Relaxed structures: bilayer Bi2S3

The layers stand free in vacuum.

One layer alone (Bi2S3), relaxed in r2SCAN+rVV10:
5
Lattice="4.0119 0 0 -2.0059 3.4744 0 0 0 30.24" pbc="T T F"
S 0 2.316 16.516
Bi 2.006 1.158 17.948
S 0 0 19.817
Bi 0 2.316 21.686
S 2.006 1.158 23.118
